Relaxed surfaces of CuAu2Ag3 (C2/m)

Miller indices refer to the conventional cell with roughly a = 9.0 Å, b = 4.0 Å, c = 5.7 Å, beta = 108.4°. A slab's termination, or an adsorbate's site, needn't be the most stable one. Unless it was free, the lattice is the bulk crystal's, which may come from another functional.

A (310) slab (15 Ag, 10 Au and 5 Cu atoms), relaxed in r2SCAN:
30
Lattice="5.7475 0 0 1.3328 7.3776 0 0 0 23.7543" pbc="T T F"
Ag 2.767 1.679 7.138
Au 5.678 1.668 7.234
Ag 4.193 4.117 7.185
Ag 5.601 6.572 7.187
Au 2.641 6.517 7.257
Cu 1.314 4.083 7.453
Ag 2.879 0.012 9.524
Au 1.353 2.44 9.592
Ag 4.271 2.465 9.555
Ag 2.802 4.941 9.567
Au 5.705 4.958 9.569
Cu 7.064 7.371 9.562
Ag 1.461 0.794 11.838
Au 4.392 0.817 11.832
Ag 2.874 3.256 11.877
Cu 5.747 3.256 11.877
Au 1.355 5.695 11.922
Ag 4.286 5.718 11.916
Ag 2.945 1.571 14.187
Au 5.79 1.554 14.185
Ag 1.476 4.047 14.2
Au 4.394 4.071 14.163
Ag 2.868 6.5 14.231
Cu 5.764 6.518 14.192
Cu 4.433 2.428 16.301
Au 5.817 4.844 16.521
Au 4.44 7.372 16.497
Ag 1.554 2.395 16.569
Ag 2.98 4.832 16.617
Ag 1.479 7.317 16.567

A (11-2) slab (15 Ag, 10 Au and 5 Cu atoms), relaxed in r2SCAN:
30
Lattice="4.9172 0 0 0.1027 8.597 0 0 0 23.8025" pbc="T T F"
Ag 4.95 2.816 7.193
Ag 2.525 4.284 7.197
Ag 4.985 5.804 7.171
Au 2.542 7.224 7.218
Au 2.536 1.412 7.273
Cu 0.118 8.59 7.4
Cu 3.297 2.827 9.545
Au 0.783 1.4 9.558
Au 0.863 4.23 9.562
Ag 3.297 5.642 9.557
Ag 0.867 7.09 9.595
Ag 3.362 8.563 9.602
Au 4.094 4.216 11.849
Ag 4.068 1.328 11.901
Ag 1.661 2.796 11.865
Cu 1.661 5.627 11.901
Ag 1.66 8.458 11.937
Au 4.144 7.038 11.953
Au 2.435 1.257 14.245
Ag 4.877 2.691 14.2
Ag 2.454 4.164 14.207
Ag 4.942 5.612 14.245
Au 2.458 7.024 14.24
Cu 4.942 8.427 14.257
Cu 3.203 2.664 16.402
Au 0.682 1.245 16.529
Au 0.779 4.03 16.585
Ag 3.253 5.45 16.632
Ag 0.796 6.97 16.605
Ag 3.289 8.439 16.61

A (20-1) slab (12 Ag, 8 Au and 4 Cu atoms), relaxed in r2SCAN with the first 12 atoms held:
24
Lattice="4.0017 0 0 2.0009 6.1553 0 0 0 28.4682" pbc="T T F"
Ag 2.001 2.102 11.205
Cu 4.002 4.122 11.215
Ag 2.001 6.142 11.225
Ag 2.001 0.028 13.218
Au 2.001 4.113 13.177
Au 4.002 2.098 13.258
Ag 4.002 0.069 15.21
Cu 2.001 2.089 15.22
Ag 4.002 4.109 15.23
Au 4.002 2.08 17.182
Ag 2.001 4.15 17.223
Au 2.001 0.065 17.263
Ag 2.001 1.953 7.16
Ag 4.002 4.181 7.156
Cu 2.001 6.13 7.5
Ag 4.002 2.092 9.173
Au 2.001 4.099 9.229
Au 4.002 6.143 9.212
Cu 4.002 0.096 19.233
Ag 4.002 4.168 19.209
Ag 2.001 2.087 19.26
Au 2.001 0.061 21.132
Au 2.001 4.232 21.18
Ag 4.002 2.106 21.283

A (100) slab (24 Ag, 16 Au and 8 Cu atoms), relaxed in r2SCAN with the first 28 atoms held:
48
Lattice="5.7475 0 0 0 8.0034 0 0 0 31.5708" pbc="T T F"
Ag 1.455 2.001 11.503
Au 4.386 2.001 11.489
Ag 1.455 6.003 11.503
Au 4.386 6.003 11.489
Cu 0 0 12.903
Ag 2.874 0 12.903
Cu 0 4.002 12.903
Ag 2.874 4.002 12.903
Au 1.361 2.001 14.317
Ag 4.292 2.001 14.303
Au 1.361 6.003 14.317
Ag 4.292 6.003 14.303
Ag 2.788 0 15.792
Au 5.719 0 15.779
Ag 2.788 4.002 15.792
Au 5.719 4.002 15.779
Cu 1.333 2.001 17.192
Ag 4.207 2.001 17.192
Cu 1.333 6.003 17.192
Ag 4.207 6.003 17.192
Au 2.694 0 18.606
Ag 5.625 0 18.593
Au 2.694 4.002 18.606
Ag 5.625 4.002 18.593
Au 1.305 2.001 20.068
Ag 4.121 2.001 20.081
Au 1.305 6.003 20.068
Ag 4.121 6.003 20.081
Ag 0.116 0 7.295
Au 3.092 0 7.384
Ag 1.54 2.059 8.542
Ag 1.54 5.944 8.542
Cu 4.431 1.901 8.794
Cu 4.431 6.103 8.794
Au 0.027 4.002 9.86
Ag 2.981 4.002 9.894
Au 0.059 0 10.093
Ag 2.909 0 10.092
Cu 2.655 4.002 21.364
Cu 2.64 0 21.468
Ag 5.52 0 21.487
Ag 5.585 4.002 21.485
Au 3.99 1.881 22.87
Au 3.99 6.122 22.87
Ag 1.164 1.838 22.971
Ag 1.164 6.165 22.971
Au 2.555 4.002 23.968
Ag 5.43 4.002 24.224
